Relaxed structures: P63mc Ru7B3(10-10) on P63/mmc AlTi4N3(0001)

2 cells of Ru7B3(10-10) on 9 of AlTi4N3(0001), with [1-21-3] along [11-20]; the film is strained by +3.8% and −4.9% in the plane and +0.8% along its normal. The learned potential PET-MAD placed the film on the substrate, for up to three pairs of terminations. DFT then relaxed up to 6 Å on each side of the interface, with the rest of the substrate held and the rest of the film rigid, and the same atoms of each slab alone.

The interface (9 Al, 24 B, 27 N, 56 Ru and 36 Ti atoms), relaxed in r2SCAN+rVV10:
152
Lattice="8.9354 0 0 -4.4677 7.7383 0 0 0 35.84" pbc="T T F"
Al 1.485 0.855 6.555
Al 4.464 0.855 6.555
Al 7.442 0.855 6.555
Al -0.004 3.435 6.555
Al 2.974 3.435 6.555
Al 5.953 3.435 6.555
Al -1.493 6.014 6.555
Al 1.485 6.014 6.555
Al 4.464 6.014 6.555
Ti 1.485 2.578 8.776
Ti 4.463 2.578 8.776
Ti 7.442 2.578 8.776
Ti -0.004 5.157 8.776
Ti 2.974 5.157 8.776
Ti 5.953 5.157 8.776
Ti -1.494 7.737 8.776
Ti 1.485 7.737 8.776
Ti 4.463 7.737 8.776
N -0.004 1.719 9.929
N 2.975 1.719 9.929
N 5.953 1.719 9.929
N -1.493 4.298 9.929
N 1.486 4.298 9.929
N 4.464 4.298 9.929
N -2.982 6.878 9.929
N -0.004 6.878 9.929
N 2.975 6.878 9.929
Ti 1.482 0.859 11.125
Ti 4.461 0.859 11.125
Ti 7.439 0.859 11.125
Ti -0.007 3.438 11.125
Ti 2.972 3.438 11.125
Ti 5.95 3.438 11.125
Ti -1.496 6.018 11.125
Ti 1.482 6.018 11.125
Ti 4.461 6.018 11.125
N 1.48 2.576 12.355
N 4.457 2.582 12.364
N 7.431 2.585 12.365
N -0.009 5.164 12.365
N 2.972 5.16 12.365
N 5.954 5.162 12.37
N -4.467 7.736 12.366
N -1.498 7.728 12.371
N 1.477 7.737 12.368
Ti -0.03 1.706 13.618
Ti 2.963 1.702 13.619
Ti 5.95 1.738 13.62
Ti -1.496 4.298 13.636
Ti 1.492 4.296 13.605
Ti 4.481 4.292 13.623
Ti -0.026 6.874 13.631
Ti 2.991 6.883 13.623
Ti -2.993 6.892 13.658
N 1.497 0.827 14.846
N 4.422 0.86 14.819
N 7.419 0.87 14.844
N 2.985 3.436 14.777
N -0.008 3.454 14.77
N 1.504 5.993 14.787
N 4.463 6.034 14.828
N 5.954 3.453 14.856
N -1.481 6.019 14.87
Ti 1.487 2.541 15.882
Ti 1.454 7.698 15.911
Ti -0.017 0.04 16.047
Ti 4.455 2.566 15.967
Ti 7.429 2.608 15.996
Ti 3.022 5.135 15.989
Ti -2.968 5.176 16.005
Ti 0.057 5.154 16.03
Ti -1.46 7.703 16.215
Ru 0.155 2.757 17.909
Ru 2.385 6.674 17.923
B 0.187 6.752 17.86
B 1.279 0.918 18.043
Ru 2.92 2.713 18.048
Ru 5.427 1.278 18.064
Ru -1.296 5.079 18.115
Ru 5.121 6.551 18.117
B 3.347 4.775 18.345
B 6.99 2.67 18.364
Ru 5.241 3.861 18.887
Ru -1.457 7.684 18.982
Ru 1.242 4.678 19.113
Ru 7.978 0.8 19.194
B 4.026 1.752 19.634
B -2.63 5.663 19.683
Ru 1.367 1.914 20.155
Ru -1.177 3.389 20.219
Ru 3.563 5.813 20.216
Ru 1.078 7.242 20.154
Ru 5.844 1.924 20.73
Ru 3.265 3.422 20.728
Ru -3.472 7.303 20.749
Ru -0.784 5.762 20.752
B 1.641 5.417 21.127
B -0.475 1.604 21.178
Ru 3.439 0.713 21.52
Ru 5.677 4.605 21.501
Ru 2.992 7.725 22.115
Ru 0.773 3.818 22.152
B 5.435 0.822 22.466
B 2.527 2.497 22.462
B -1.267 4.684 22.48
B 4.747 6.373 22.474
Ru 0.891 1.187 22.878
Ru 7.361 2.615 22.878
Ru 3.105 5.074 22.876
Ru 0.669 6.487 22.88
Ru 4.544 2.643 23.128
Ru -2.158 6.512 23.128
Ru 3.432 0.705 24.252
Ru 5.666 4.574 24.252
Ru 6.234 0.717 24.501
Ru 2.036 3.128 24.498
Ru -0.468 4.587 24.501
Ru 4.27 6.997 24.498
B 1.409 0.561 24.908
B 6.555 2.753 24.908
B 3.643 4.43 24.908
B -0.146 6.622 24.908
Ru -0.33 1.927 25.228
Ru 1.904 5.796 25.228
Ru 4.557 2.653 25.877
Ru -2.144 6.522 25.877
B 0.617 3.567 26.123
B 2.851 7.436 26.123
Ru 4.715 0.012 26.62
Ru 2.194 1.468 26.621
Ru -1.987 3.881 26.62
Ru 4.428 5.337 26.621
Ru 0.225 0.012 27.165
Ru 6.672 1.447 27.163
Ru 2.459 3.881 27.165
Ru -0.03 5.316 27.163
B 5.149 3.673 27.79
B -1.552 7.542 27.79
Ru 0.122 2.702 28.067
Ru 2.356 6.571 28.067
Ru 4.133 1.91 28.47
Ru -2.569 5.779 28.47
Ru 1.714 0.807 29.142
B 5.859 0.787 29.108
B 2.296 2.842 29.106
Ru 6.62 3.133 29.143
B -0.843 4.656 29.108
Ru 3.948 4.676 29.142
B 4.53 6.711 29.106
Ru -0.081 7.002 29.143
Ru 7.966 0.815 29.339
Ru 1.265 4.684 29.339

The strained slab of P63mc Ru7B3(10-10) alone (24 B and 56 Ru atoms), relaxed in r2SCAN+rVV10:
80
Lattice="8.9354 0 0 -4.4677 7.7383 0 0 0 25.6" pbc="T T F"
Ru 0.199 2.844 7.12
Ru 2.433 6.713 7.12
B 1.188 0.966 7.328
Ru 5.513 1.273 7.328
Ru 2.884 2.79 7.328
B 7.015 2.762 7.327
B 3.422 4.836 7.328
Ru -1.189 5.142 7.328
B 0.313 6.631 7.327
Ru -3.817 6.659 7.328
Ru 3.027 0.001 8.025
Ru 5.261 3.871 8.025
Ru 7.978 0.84 8.386
Ru 1.277 4.709 8.386
B 4.049 1.772 8.694
B -2.652 5.641 8.694
Ru 1.388 1.952 9.286
Ru -1.168 3.428 9.287
Ru 3.622 5.821 9.286
Ru 1.066 7.297 9.287
Ru 5.842 1.97 9.877
Ru 3.323 3.424 9.875
Ru -0.86 5.839 9.877
Ru -3.379 7.293 9.875
B -0.477 1.673 10.334
B 1.757 5.543 10.334
Ru 3.455 0.744 10.594
Ru 5.689 4.614 10.594
Ru 0.784 3.858 11.201
Ru 3.018 7.727 11.201
B 5.44 0.819 11.585
B 2.523 2.501 11.581
B -1.261 4.688 11.585
B 4.757 6.37 11.581
Ru 0.877 1.225 12.001
Ru 7.395 2.625 12
Ru 3.111 5.094 12.001
Ru 0.693 6.494 12
Ru 4.552 2.653 12.238
Ru -2.149 6.522 12.238
Ru 3.44 0.715 13.362
Ru 5.674 4.584 13.362
Ru 6.242 0.727 13.611
Ru 2.044 3.138 13.608
Ru -0.46 4.596 13.611
Ru 4.278 7.007 13.608
B 1.417 0.571 14.018
B 6.564 2.763 14.018
B 3.651 4.44 14.018
B -0.138 6.632 14.018
Ru -0.322 1.937 14.338
Ru 1.912 5.806 14.338
Ru 4.566 2.663 14.987
Ru -2.136 6.532 14.987
B 0.626 3.577 15.233
B 2.859 7.446 15.233
Ru 4.723 0.022 15.731
Ru 2.203 1.478 15.731
Ru -1.978 3.891 15.731
Ru 4.436 5.347 15.731
Ru 0.233 0.022 16.275
Ru 6.68 1.457 16.273
Ru 2.467 3.891 16.275
Ru -0.022 5.326 16.273
B 5.157 3.683 16.9
B -1.544 7.552 16.9
Ru 0.131 2.712 17.177
Ru 2.365 6.581 17.177
Ru 4.141 1.92 17.58
Ru -2.56 5.789 17.58
B 5.867 0.797 18.218
B 2.304 2.852 18.216
B -0.835 4.666 18.218
B 4.538 6.721 18.216
Ru 1.722 0.817 18.253
Ru 6.629 3.143 18.253
Ru 3.956 4.686 18.253
Ru -0.073 7.012 18.253
Ru 7.975 0.825 18.449
Ru 1.273 4.694 18.449

The interface (9 Al, 24 B, 27 N, 56 Ru and 36 Ti atoms), relaxed in r2SCAN+rVV10:
152
Lattice="8.9354 0 0 -4.4677 7.7383 0 0 0 38.4" pbc="T T F"
Al 1.485 0.855 7.495
Al 4.464 0.855 7.495
Al 7.442 0.855 7.495
Al -0.004 3.435 7.495
Al 2.974 3.435 7.495
Al 5.953 3.435 7.495
Al -1.493 6.014 7.495
Al 1.485 6.014 7.495
Al 4.464 6.014 7.495
Ti 1.485 2.578 9.716
Ti 4.463 2.578 9.716
Ti 7.442 2.578 9.716
Ti -0.004 5.157 9.716
Ti 2.974 5.157 9.716
Ti 5.953 5.157 9.716
Ti -1.494 7.737 9.716
Ti 1.485 7.737 9.716
Ti 4.463 7.737 9.716
N -0.004 1.719 10.869
N 2.975 1.719 10.869
N 5.953 1.719 10.869
N -1.493 4.298 10.869
N 1.486 4.298 10.869
N 4.464 4.298 10.869
N -2.982 6.878 10.869
N -0.004 6.878 10.869
N 2.975 6.878 10.869
Ti 1.482 0.859 12.064
Ti 4.461 0.859 12.064
Ti 7.439 0.859 12.064
Ti -0.007 3.438 12.064
Ti 2.972 3.438 12.064
Ti 5.95 3.438 12.064
Ti -1.496 6.018 12.064
Ti 1.482 6.018 12.064
Ti 4.461 6.018 12.064
N 8.922 0.002 13.306
N 1.47 2.58 13.313
N 4.464 2.571 13.298
N 7.437 2.582 13.309
N -0.012 5.154 13.307
N 2.965 5.159 13.308
N 5.952 5.152 13.301
N -1.493 7.737 13.295
N 1.484 7.735 13.311
Ti 2.965 1.725 14.537
Ti 4.476 4.281 14.542
Ti -2.984 6.87 14.538
Ti -0.028 1.716 14.587
Ti 5.962 1.709 14.595
Ti -1.491 4.294 14.58
Ti 1.46 4.301 14.576
Ti 0.015 6.86 14.575
Ti 2.963 6.88 14.559
N 4.494 0.836 15.704
N 1.444 0.859 15.741
N 2.963 3.446 15.736
N -1.491 6.019 15.731
N 4.494 6.003 15.708
N 7.419 0.866 15.829
N -0.03 3.45 15.794
N 5.947 3.419 15.755
N 1.469 6.036 15.808
Ti 2.971 0.055 16.813
Ti 4.394 2.505 16.886
Ti 5.963 5.143 16.943
Ti 2.995 5.188 16.855
Ti 4.414 7.688 16.927
Ti 1.45 2.592 16.965
Ti -0.046 5.139 17.036
Ti 1.458 7.726 17.033
Ti -1.477 2.651 17.062
B -1.597 4.418 18.744
B 4.38 0.65 18.817
B 0.1 3.441 18.803
Ru -1.747 6.704 18.838
B 2.784 6.734 18.779
Ru 0.199 1.167 18.882
Ru 5.28 3.368 18.866
Ru 2.121 4.477 18.869
Ru 2.741 1.842 19.304
Ru 4.621 5.904 19.327
Ru 0.786 6.613 19.762
Ru 7.412 2.632 20.049
B 3.573 3.624 20.183
B -3.202 7.537 20.19
Ru 3.125 7.716 20.748
Ru 5.034 1.454 20.759
Ru 0.775 3.864 20.932
Ru -1.615 5.236 20.912
Ru 2.826 5.293 21.311
Ru -1.375 7.716 21.297
Ru 0.626 1.429 21.462
Ru 5.301 3.882 21.462
B 1.254 7.43 21.732
B -1.015 3.523 21.928
Ru 2.951 2.594 22.073
Ru 5.153 6.489 22.078
Ru 6.95 1.842 22.721
Ru 0.271 5.759 22.707
B 2.009 4.404 23.048
B -1.75 6.596 23.048
B -0.236 0.487 23.08
B 4.903 2.679 23.088
Ru 4.616 0.626 23.503
Ru -2.067 4.543 23.546
Ru 2.594 6.954 23.501
Ru 0.386 3.128 23.557
Ru 1.812 0.651 23.759
Ru 4.021 4.533 23.754
Ru 2.915 2.592 24.867
Ru 5.149 6.461 24.867
Ru 8.221 1.146 25.113
Ru 5.717 2.604 25.116
Ru 1.519 5.015 25.113
Ru -0.984 6.473 25.116
B 3.813 0.775 25.536
B 0.895 2.464 25.533
B 6.047 4.644 25.536
B 3.129 6.333 25.533
Ru -0.871 3.771 25.892
Ru 1.362 7.64 25.892
Ru 1.803 0.668 26.508
Ru 4.037 4.537 26.508
B 6.869 1.703 26.67
B 0.168 5.572 26.67
Ru 4.189 1.898 27.264
Ru 1.681 3.347 27.263
Ru -2.513 5.767 27.264
Ru 3.915 7.216 27.263
Ru -0.262 1.865 27.834
Ru 6.111 3.343 27.831
Ru 1.972 5.734 27.834
Ru -0.591 7.212 27.831
Ru 6.288 0.692 28.436
Ru -0.413 4.561 28.436
B 2.439 1.764 28.466
B 4.673 5.633 28.466
Ru 3.655 3.865 29.094
Ru -3.047 7.734 29.094
Ru 3.979 1.169 29.822
Ru 1.157 2.802 29.819
Ru -2.723 5.038 29.822
Ru 3.391 6.672 29.819
B -0.337 0.918 29.86
B 5.328 2.802 29.864
B 1.897 4.787 29.86
B -1.374 6.671 29.864
Ru -1.417 2.821 30.111
Ru 0.817 6.69 30.111
Ru 6.441 0.975 30.933
Ru -0.26 4.845 30.933

The strained slab of P63mc Ru7B3(10-10) alone (24 B and 56 Ru atoms), relaxed in r2SCAN+rVV10:
80
Lattice="8.9354 0 0 -4.4677 7.7383 0 0 0 25.6" pbc="T T F"
Ru 0.144 0.67 6.738
Ru 4.87 3.101 6.737
Ru 2.382 4.545 6.737
Ru -1.829 6.976 6.737
B 4.226 0.532 7.02
B 0.471 2.691 7.024
B -2.478 4.396 7.021
B 2.709 6.566 7.023
Ru 2.482 1.844 7.347
Ru 4.719 5.711 7.347
Ru 7.403 2.628 7.943
Ru 0.702 6.499 7.94
B 3.498 3.602 8.147
B -3.203 7.471 8.148
Ru 5.031 1.425 8.716
Ru 0.844 3.842 8.713
Ru -1.671 5.294 8.712
Ru 3.077 7.711 8.717
Ru 0.546 1.425 9.235
Ru 5.322 3.827 9.236
Ru 2.779 5.294 9.236
Ru -1.379 7.695 9.237
B -0.989 3.574 9.742
B 1.243 7.44 9.741
Ru 2.917 2.599 10.02
Ru 5.152 6.467 10.02
Ru 6.944 1.837 10.59
Ru 0.242 5.705 10.589
B -0.224 0.519 10.971
B 4.92 2.711 10.974
B 2.01 4.389 10.971
B -1.781 6.58 10.974
Ru 4.615 0.642 11.405
Ru 0.37 3.09 11.404
Ru -2.087 4.511 11.404
Ru 2.603 6.959 11.404
Ru 1.794 0.656 11.657
Ru 4.028 4.525 11.657
Ru 2.907 2.583 12.765
Ru 5.141 6.452 12.765
Ru 8.213 1.136 13.011
Ru 5.709 2.595 13.014
Ru 1.511 5.006 13.011
Ru -0.992 6.464 13.014
B 3.805 0.765 13.434
B 0.887 2.454 13.431
B 6.039 4.635 13.434
B 3.121 6.324 13.431
Ru -0.879 3.762 13.79
Ru 1.354 7.631 13.79
Ru 1.795 0.659 14.406
Ru 4.029 4.528 14.406
B 6.861 1.694 14.568
B 0.16 5.563 14.568
Ru 4.181 1.889 15.162
Ru 1.673 3.338 15.161
Ru -2.521 5.758 15.162
Ru 3.907 7.207 15.161
Ru -0.27 1.856 15.732
Ru 6.103 3.334 15.729
Ru 1.964 5.725 15.732
Ru -0.599 7.203 15.729
Ru 6.28 0.683 16.334
Ru -0.422 4.552 16.334
B 2.431 1.755 16.364
B 4.665 5.624 16.364
Ru 3.647 3.856 16.993
Ru -3.055 7.725 16.993
Ru 3.971 1.16 17.72
Ru 1.149 2.793 17.717
Ru -2.731 5.029 17.72
Ru 3.383 6.662 17.717
B -0.345 0.908 17.759
B 5.32 2.793 17.762
B 1.889 4.778 17.759
B -1.382 6.662 17.762
Ru -1.425 2.812 18.009
Ru 0.809 6.681 18.009
Ru 6.433 0.966 18.831
Ru -0.268 4.835 18.831

The interface (9 Al, 24 B, 27 N, 56 Ru and 36 Ti atoms), relaxed in r2SCAN+rVV10:
152
Lattice="8.9354 0 0 -4.4677 7.7383 0 0 0 36" pbc="T T F"
Al 1.485 0.855 6.523
Al 4.464 0.855 6.523
Al 7.442 0.855 6.523
Al -0.004 3.435 6.523
Al 2.974 3.435 6.523
Al 5.953 3.435 6.523
Al -1.493 6.014 6.523
Al 1.485 6.014 6.523
Al 4.464 6.014 6.523
Ti 1.485 2.578 8.744
Ti 4.463 2.578 8.744
Ti 7.442 2.578 8.744
Ti -0.004 5.157 8.744
Ti 2.974 5.157 8.744
Ti 5.953 5.157 8.744
Ti -1.494 7.737 8.744
Ti 1.485 7.737 8.744
Ti 4.463 7.737 8.744
N -0.004 1.719 9.897
N 2.975 1.719 9.897
N 5.953 1.719 9.897
N -1.493 4.298 9.897
N 1.486 4.298 9.897
N 4.464 4.298 9.897
N -2.982 6.878 9.897
N -0.004 6.878 9.897
N 2.975 6.878 9.897
Ti 1.482 0.859 11.093
Ti 4.461 0.859 11.093
Ti 7.439 0.859 11.093
Ti -0.007 3.438 11.093
Ti 2.972 3.438 11.093
Ti 5.95 3.438 11.093
Ti -1.496 6.018 11.093
Ti 1.482 6.018 11.093
Ti 4.461 6.018 11.093
N 2.966 0.003 12.332
N 5.951 0 12.317
N 8.927 0.006 12.336
N 1.48 2.575 12.341
N 4.452 2.579 12.333
N 7.443 2.57 12.331
N -0.003 5.155 12.337
N 2.96 5.156 12.333
N 5.944 5.164 12.331
Ti -0.006 1.72 13.632
Ti 2.968 1.727 13.617
Ti 5.934 1.724 13.577
Ti -1.487 4.288 13.571
Ti 1.501 4.278 13.616
Ti 4.42 4.278 13.584
Ti -2.995 6.914 13.582
Ti -0.014 6.877 13.572
Ti 2.981 6.883 13.583
N -1.466 6.01 14.747
N 1.469 0.865 14.838
N 4.46 0.851 14.76
N 7.477 0.864 14.769
N -0.015 3.425 14.825
N 5.959 3.436 14.762
N 1.488 5.989 14.764
N 4.407 6.056 14.784
N 2.95 3.434 14.862
Ti 5.907 5.203 15.788
Ti 1.581 7.686 15.837
Ti 1.474 2.538 16.034
Ti 7.423 2.539 15.98
Ti 4.479 2.639 15.957
Ti 0.03 5.118 15.966
Ti 3.001 5.156 16.036
Ti -1.502 7.679 15.952
Ti 0.014 0.016 16.195
Ru 4.861 0.884 17.631
Ru -1.764 4.735 17.663
B -2.919 6.753 17.736
B 7.344 0.812 17.936
Ru 4.581 4.902 18.077
Ru 2.302 1.184 18.152
Ru -0.121 2.627 18.325
Ru 2.016 6.486 18.287
B 3.947 2.77 18.409
Ru 6.213 2.674 18.507
B 0.485 4.751 18.516
Ru -0.659 6.647 18.504
Ru 4.534 7.594 19.106
Ru 2.283 3.791 19.243
B 3.384 5.573 19.786
B 1.054 1.578 19.901
Ru 5.104 0.58 20.066
Ru -1.591 4.416 20.09
Ru 4.745 3.293 20.501
Ru 0.73 5.657 20.567
Ru -1.893 7.128 20.608
Ru 7.422 1.802 20.65
Ru 2.85 1.811 21.042
Ru 5.115 5.67 21.049
Ru 0.465 3.24 21.125
Ru 2.675 7.119 21.066
B 5.56 1.725 21.737
B -1.126 5.572 21.756
Ru 0.509 0.564 21.873
Ru 2.736 4.472 21.878
Ru 6.699 3.697 22.499
Ru 0.01 7.577 22.508
B 1.804 6.257 22.846
B 2.497 0.74 22.854
B -0.433 2.359 22.858
B 4.722 4.607 22.864
Ru 6.879 1.08 23.285
Ru 4.382 2.535 23.285
Ru 0.177 4.949 23.285
Ru -2.32 6.404 23.285
Ru 1.572 2.526 23.532
Ru 3.806 6.395 23.532
Ru 0.459 0.588 24.656
Ru 2.693 4.458 24.656
Ru 3.272 0.579 24.886
Ru -0.957 3.021 24.887
Ru 5.506 4.449 24.886
Ru 1.277 6.89 24.887
B 7.372 0.431 25.31
B 3.572 2.628 25.306
B 0.67 4.3 25.31
B -3.13 6.497 25.306
Ru 5.625 1.802 25.635
Ru -1.077 5.671 25.635
Ru 1.589 2.536 26.258
Ru 3.823 6.405 26.258
B 6.572 3.435 26.56
B -0.13 7.304 26.56
Ru 8.125 1.365 27.039
Ru 4.013 3.738 27.037
Ru 1.423 5.234 27.039
Ru -2.689 7.607 27.037
Ru 3.739 1.328 27.566
Ru -0.533 3.795 27.562
Ru -2.962 5.197 27.566
Ru 1.701 7.664 27.562
B 2.154 3.505 28.105
B 4.388 7.374 28.105
Ru 6.077 2.566 28.452
Ru -0.624 6.435 28.452
Ru 1.134 1.735 28.904
Ru 3.368 5.604 28.904
B 2.846 0.47 29.234
B -0.822 2.59 29.228
B 5.08 4.339 29.234
B 1.412 6.459 29.228
Ru 7.735 0.561 29.517
Ru 3.515 3.001 29.523
Ru 1.033 4.43 29.517
Ru -3.187 6.87 29.523

The strained slab of P63mc Ru7B3(10-10) alone (24 B and 56 Ru atoms), relaxed in r2SCAN+rVV10:
80
Lattice="8.9354 0 0 -4.4677 7.7383 0 0 0 25.6" pbc="T T F"
Ru 5.082 0.854 6.736
Ru -1.614 4.72 6.736
Ru 6.182 2.732 7.617
Ru -0.52 6.602 7.617
B 7.288 0.835 7.741
B 3.981 2.746 7.74
B 0.586 4.703 7.742
B -2.72 6.616 7.739
Ru 2.649 1.073 7.841
Ru -0.195 2.715 7.841
Ru 4.885 4.942 7.84
Ru 2.039 6.586 7.841
Ru 2.34 3.821 8.618
Ru -4.362 7.689 8.618
B 1.125 1.718 9.213
B 3.36 5.588 9.211
Ru 4.957 0.616 9.265
Ru -1.745 4.485 9.266
Ru 7.333 1.793 9.832
Ru 4.789 3.263 9.831
Ru 0.632 5.662 9.832
Ru -1.912 7.132 9.831
Ru 2.874 1.81 10.422
Ru 0.331 3.278 10.421
Ru 5.108 5.679 10.422
Ru 2.564 7.147 10.42
B 5.532 1.613 11.039
B -1.169 5.482 11.039
Ru 0.482 0.604 11.19
Ru 2.716 4.473 11.19
Ru 6.729 3.681 11.807
Ru 0.027 7.55 11.807
B 2.47 0.712 12.173
B -0.422 2.377 12.173
B 4.704 4.581 12.173
B 1.812 6.246 12.172
Ru 6.893 1.078 12.593
Ru 4.396 2.532 12.593
Ru 0.192 4.947 12.593
Ru -2.306 6.401 12.593
Ru 1.586 2.524 12.839
Ru 3.82 6.393 12.839
Ru 0.474 0.586 13.964
Ru 2.708 4.455 13.964
Ru 3.286 0.577 14.194
Ru -0.942 3.018 14.194
Ru 5.52 4.446 14.194
Ru 1.291 6.887 14.194
B 7.386 0.429 14.618
B 3.586 2.626 14.613
B 0.684 4.298 14.618
B -3.116 6.495 14.613
Ru 5.639 1.8 14.943
Ru -1.063 5.669 14.943
Ru 1.603 2.534 15.566
Ru 3.837 6.403 15.566
B 6.586 3.433 15.868
B -0.116 7.302 15.868
Ru 8.139 1.363 16.347
Ru 4.027 3.736 16.345
Ru 1.437 5.232 16.347
Ru -2.674 7.605 16.345
Ru 3.753 1.326 16.874
Ru -0.519 3.793 16.869
Ru -2.948 5.195 16.874
Ru 1.715 7.662 16.869
B 2.169 3.503 17.412
B 4.402 7.372 17.412
Ru 6.091 2.564 17.759
Ru -0.61 6.433 17.759
Ru 1.148 1.733 18.212
Ru 3.382 5.602 18.212
B 2.861 0.467 18.542
B -0.808 2.587 18.536
B 5.094 4.337 18.542
B 1.426 6.456 18.536
Ru 7.749 0.559 18.824
Ru 3.529 2.999 18.831
Ru 1.048 4.428 18.824
Ru -3.172 6.868 18.831
